Relaxed point defects in Ba3W2O9 (R-3c)

Each is one defect in a periodic cell, named by the atoms that it adds and removes. Nearby atoms may have rearranged, and its site needn't be the most stable one. Unless it was free, the lattice is the bulk crystal's, which may come from another functional.

Lu in place of one Ba atom (Ba11LuO36W8, charge +1), loosely relaxed in r2SCAN:
56
Lattice="-5.0792 -8.7975 0 -10.1584 0 0 0 -5.865 -9.3336" pbc="T T T"
W -5.012 -8.841 -9.079
O -3.392 -8.85 -8.268
O -5.673 -7.238 -8.327
Ba -3.141 -5.898 -8.345
Ba -13.49 -11.752 -8.155
O -5.975 -10.104 -8.224
Ba -8.49 -8.867 -8.157
O -5.643 -13.277 -8.081
O -11.065 -13.117 -8.067
O -10.823 -10.529 -8.089
O -10.805 -7.285 -8.071
O -8.735 -11.966 -8.049
O -8.279 -6.035 -7.726
W -10.055 -5.897 -7.165
Lu -6.269 -6.097 -6.651
W -10.247 -11.772 -6.611
O -11.871 -11.494 -5.877
O -9.217 -10.501 -5.851
O -4.489 -10.13 -5.876
O -1.48 -5.784 -5.902
O -4.712 -4.595 -5.864
Ba -6.731 -11.817 -5.838
Ba -11.89 -8.697 -5.8
O -6.762 -8.258 -5.843
O -4.302 -7.279 -5.825
O -9.569 -7.212 -5.651
O -9.374 -4.619 -5.698
W -5.165 -8.703 -5.012
W -10.165 -5.859 -4.257
O -5.986 -9.949 -3.666
Ba -8.426 -2.935 -3.656
O -13.81 -8.8 -3.641
Ba -8.418 -8.72 -3.559
Ba -3.481 -5.834 -3.565
O -10.994 -4.385 -3.564
O -10.91 -10.221 -3.473
O -11.169 -7.188 -3.523
O -3.454 -3.031 -3.458
O -5.757 -7.434 -3.44
O -8.625 -5.926 -3.361
O -5.975 -4.249 -3.315
W -5.065 -2.835 -2.65
W -5.061 -8.766 -2.087
O -9.378 -1.497 -1.466
Ba -11.822 -8.793 -1.264
O -6.676 -8.779 -1.263
Ba -1.66 -2.992 -1.295
O -4.15 -7.477 -1.221
Ba -6.741 -5.807 -1.248
O -4.202 -1.696 -1.226
O -4.377 -4.246 -1.119
O -6.503 -2.787 -1.14
O -9.399 -7.393 -1.017
O -11.753 -5.836 -0.99
O -9.246 -4.556 -0.986
W -10.121 -5.933 -0.221

Lu in place of one Ba atom (Ba11LuO36W8, charge -1), loosely relaxed in r2SCAN:
56
Lattice="-5.0792 -8.7975 0 -10.1584 0 0 0 -5.865 -9.3336" pbc="T T T"
W -5.054 -8.805 -9.146
O -3.416 -8.762 -8.367
O -5.919 -7.433 -8.374
O -10.772 -13.098 -8.288
Ba -13.592 -11.829 -8.262
O -5.841 -10.233 -8.347
O -11.03 -10.579 -8.193
O -8.68 -11.693 -8.145
Ba -3.306 -5.856 -8.112
O -5.817 -13.284 -7.963
Ba -8.414 -8.765 -8.04
O -8.342 -5.668 -7.795
O -10.766 -7.419 -7.719
W -10.076 -5.885 -7.014
W -10.161 -11.848 -6.771
O -11.857 -12.05 -6.033
O -9.533 -10.359 -5.94
O -4.256 -4.41 -5.935
Ba -6.719 -11.774 -5.839
Ba -11.961 -8.968 -5.842
O -6.742 -8.974 -5.756
O -4.293 -7.416 -5.811
O -1.638 -5.708 -5.766
O -8.842 -7.027 -5.661
O -9.288 -4.408 -5.682
O -4.266 -10.198 -5.615
Lu -7.348 -5.406 -5.457
W -5.152 -8.739 -4.946
W -10.188 -5.88 -4.444
O -10.885 -7.424 -3.765
Ba -3.402 -5.892 -3.611
O -11.022 -4.433 -3.555
O -5.934 -4.413 -3.622
O -11.134 -10.385 -3.507
Ba -8.451 -8.777 -3.51
O -5.916 -7.517 -3.544
O -8.456 -5.628 -3.539
O -3.529 -2.892 -3.525
O -5.833 -10.068 -3.379
O -13.821 -8.727 -3.438
Ba -8.661 -2.891 -3.314
W -5.175 -2.98 -2.764
W -5.096 -8.782 -1.97
O -4.358 -7.277 -1.276
O -4.344 -4.209 -1.312
O -6.584 -3.019 -1.282
Ba -1.785 -2.989 -1.31
O -4.42 -1.653 -1.301
Ba -11.812 -8.821 -1.166
O -6.739 -8.799 -1.191
O -11.796 -5.928 -1.18
Ba -6.813 -5.837 -1.199
O -9.284 -7.209 -1.149
O -9.3 -1.304 -1.099
O -9.396 -4.362 -0.995
W -10.195 -5.858 -0.34

Lu in place of one Ba atom (Ba11LuO36W8, atomic moments summing to 0.9 μB), loosely relaxed in r2SCAN:
56
Lattice="-5.0792 -8.7975 0 -10.1584 0 0 0 -5.865 -9.3336" pbc="T T T"
W -5.068 -8.817 -9.155
O -3.427 -8.764 -8.375
O -5.934 -7.443 -8.387
O -10.762 -13.102 -8.275
Ba -13.553 -11.776 -8.259
O -5.838 -10.251 -8.347
O -11.033 -10.579 -8.161
Ba -3.38 -5.868 -8.161
O -8.681 -11.668 -8.15
Ba -8.416 -8.814 -8.067
O -5.821 -13.304 -7.973
O -10.739 -7.373 -7.848
O -8.343 -5.686 -7.782
W -10.062 -5.872 -7.094
W -10.159 -11.857 -6.756
O -11.843 -12.149 -6.015
O -4.14 -4.37 -5.953
O -9.563 -10.356 -5.928
Ba -6.731 -11.764 -5.827
O -6.747 -8.977 -5.77
Ba -11.932 -8.888 -5.843
O -4.306 -7.393 -5.823
O -1.514 -5.871 -5.753
O -9.331 -4.455 -5.673
O -4.236 -10.176 -5.637
O -8.987 -7.026 -5.646
Lu -7.358 -5.432 -5.428
W -5.148 -8.734 -4.968
W -10.189 -5.869 -4.334
O -5.926 -7.507 -3.561
O -10.87 -7.385 -3.612
Ba -3.446 -5.896 -3.579
O -5.936 -4.419 -3.63
O -11.133 -10.388 -3.516
Ba -8.447 -8.815 -3.501
O -13.822 -8.7 -3.459
O -8.463 -5.63 -3.519
O -11.036 -4.446 -3.53
O -3.524 -2.897 -3.525
O -5.823 -10.065 -3.406
Ba -8.633 -2.839 -3.319
W -5.173 -2.983 -2.768
W -5.099 -8.771 -1.99
O -4.373 -7.27 -1.27
O -4.345 -4.212 -1.318
O -6.586 -3.03 -1.288
Ba -1.784 -2.962 -1.281
O -4.424 -1.653 -1.308
Ba -11.804 -8.81 -1.187
O -6.739 -8.804 -1.205
Ba -6.813 -5.839 -1.194
O -9.278 -7.194 -1.139
O -11.801 -5.915 -1.149
O -9.287 -1.285 -1.128
O -9.415 -4.349 -1.009
W -10.188 -5.846 -0.327

Lu in place of one Ba atom (Ba11LuO36W8, charge +1), loosely relaxed in HSE06:
56
Lattice="-5.0792 -8.7975 0 -10.1584 0 0 0 -5.865 -9.3336" pbc="T T T"
W -5.012 -8.838 -9.075
O -3.394 -8.848 -8.278
O -5.676 -7.24 -8.335
Ba -3.144 -5.893 -8.344
Ba -13.486 -11.748 -8.157
O -5.976 -10.1 -8.234
Ba -8.498 -8.877 -8.155
O -5.64 -13.278 -8.071
O -11.065 -13.106 -8.066
O -8.747 -11.968 -8.05
O -10.822 -10.541 -8.088
O -10.801 -7.285 -8.06
O -8.282 -6.034 -7.72
W -10.057 -5.897 -7.166
Lu -6.27 -6.104 -6.655
W -10.247 -11.773 -6.609
O -11.869 -11.501 -5.888
O -9.219 -10.507 -5.858
O -4.489 -10.124 -5.867
O -1.469 -5.783 -5.901
O -4.709 -4.592 -5.875
Ba -6.727 -11.824 -5.836
Ba -11.88 -8.692 -5.793
O -6.758 -8.262 -5.832
O -4.299 -7.281 -5.81
O -9.572 -7.201 -5.655
O -9.377 -4.629 -5.702
W -5.162 -8.7 -5.013
W -10.166 -5.858 -4.26
O -5.98 -9.937 -3.669
Ba -8.426 -2.93 -3.662
O -13.821 -8.799 -3.639
Ba -8.411 -8.715 -3.56
Ba -3.484 -5.837 -3.566
O -10.989 -4.383 -3.576
O -10.909 -10.226 -3.458
O -11.166 -7.184 -3.534
O -5.751 -7.442 -3.442
O -8.63 -5.925 -3.374
O -3.457 -3.031 -3.443
O -5.974 -4.249 -3.303
W -5.066 -2.84 -2.649
W -5.064 -8.766 -2.089
O -9.379 -1.494 -1.477
Ba -11.813 -8.795 -1.264
O -6.674 -8.779 -1.272
Ba -6.738 -5.801 -1.257
Ba -1.67 -2.991 -1.301
O -4.153 -7.481 -1.233
O -4.21 -1.705 -1.224
O -4.384 -4.236 -1.117
O -6.494 -2.788 -1.138
O -9.4 -7.391 -1.003
O -11.752 -5.834 -0.978
O -9.249 -4.56 -0.973
W -10.122 -5.935 -0.22

Lu in place of one Ba atom (Ba11LuO36W8, charge -1), loosely relaxed in HSE06:
56
Lattice="-5.0792 -8.7975 0 -10.1584 0 0 0 -5.865 -9.3336" pbc="T T T"
W -5.053 -8.807 -9.151
O -5.837 -10.234 -8.363
O -3.415 -8.765 -8.385
O -5.914 -7.439 -8.386
O -10.768 -13.087 -8.288
Ba -13.587 -11.85 -8.258
O -11.03 -10.587 -8.192
O -8.693 -11.69 -8.144
Ba -3.306 -5.837 -8.102
Ba -8.418 -8.768 -8.027
O -5.812 -13.284 -7.946
O -8.361 -5.666 -7.79
O -10.761 -7.416 -7.699
W -10.081 -5.883 -6.999
W -10.166 -11.845 -6.768
O -11.856 -12.052 -6.041
O -9.541 -10.358 -5.949
O -4.257 -4.401 -5.944
Ba -6.714 -11.78 -5.834
Ba -11.96 -8.97 -5.835
O -4.292 -7.427 -5.8
O -1.634 -5.698 -5.764
O -6.734 -8.983 -5.747
O -8.851 -7.017 -5.661
O -9.299 -4.411 -5.683
O -4.258 -10.198 -5.606
Lu -7.365 -5.403 -5.458
W -5.148 -8.749 -4.944
W -10.189 -5.879 -4.457
O -10.879 -7.418 -3.781
Ba -3.396 -5.889 -3.618
O -11.015 -4.437 -3.571
O -5.929 -4.407 -3.606
O -11.134 -10.386 -3.492
Ba -8.444 -8.761 -3.515
O -5.905 -7.528 -3.546
O -8.468 -5.62 -3.548
O -3.532 -2.884 -3.512
O -5.827 -10.063 -3.38
O -13.827 -8.727 -3.438
Ba -8.674 -2.897 -3.317
W -5.174 -2.977 -2.763
W -5.095 -8.784 -1.976
O -4.361 -7.28 -1.291
O -4.348 -4.202 -1.315
O -6.574 -3.019 -1.281
Ba -1.788 -3.001 -1.327
O -4.422 -1.662 -1.3
Ba -11.805 -8.825 -1.157
O -6.734 -8.803 -1.203
O -11.793 -5.93 -1.168
Ba -6.816 -5.835 -1.209
O -9.283 -7.206 -1.136
O -9.301 -1.303 -1.114
O -9.397 -4.361 -0.98
W -10.193 -5.857 -0.339

Lu in place of one Ba atom (Ba11LuO36W8, atomic moments summing to 1 μB), loosely relaxed in HSE06:
56
Lattice="-5.0792 -8.7975 0 -10.1584 0 0 0 -5.865 -9.3336" pbc="T T T"
W -5.023 -8.837 -9.09
O -5.703 -7.237 -8.391
O -3.406 -8.843 -8.29
Ba -3.162 -5.882 -8.308
Ba -13.48 -11.753 -8.159
O -5.976 -10.104 -8.247
O -5.657 -13.256 -8.059
O -11.041 -13.082 -8.067
O -8.736 -11.941 -8.055
O -10.826 -10.514 -8.103
Ba -8.49 -8.853 -8.125
O -10.835 -7.266 -8.04
O -8.304 -6.013 -7.738
W -10.06 -5.88 -7.165
W -10.262 -11.762 -6.618
Lu -6.234 -6.187 -6.608
O -11.881 -11.488 -5.89
O -9.235 -10.481 -5.874
O -6.799 -8.196 -5.865
O -4.344 -7.204 -5.884
O -1.478 -5.756 -5.881
O -4.69 -4.544 -5.86
Ba -6.73 -11.794 -5.803
O -4.476 -10.165 -5.843
Ba -11.937 -8.67 -5.789
O -9.599 -7.195 -5.665
O -9.379 -4.625 -5.7
W -5.136 -8.726 -4.992
W -10.167 -5.859 -4.26
O -5.946 -10.021 -3.553
O -13.773 -8.832 -3.578
Ba -8.348 -8.716 -3.622
Ba -3.505 -5.876 -3.601
O -10.975 -4.386 -3.56
Ba -8.45 -2.907 -3.63
O -10.897 -10.236 -3.475
O -11.16 -7.187 -3.531
O -3.452 -3.047 -3.459
O -5.752 -7.472 -3.445
O -8.62 -5.933 -3.389
O -5.97 -4.261 -3.317
W -5.06 -2.849 -2.664
W -5.053 -8.819 -2.085
O -9.346 -1.49 -1.357
Ba -11.819 -8.787 -1.28
O -6.667 -8.783 -1.253
O -4.164 -7.476 -1.256
Ba -6.716 -5.838 -1.265
Ba -1.678 -2.988 -1.3
O -6.493 -2.8 -1.166
O -4.206 -1.714 -1.245
O -4.382 -4.243 -1.127
O -9.393 -7.384 -1
O -11.743 -5.833 -0.98
O -9.234 -4.553 -0.981
W -10.111 -5.923 -0.219
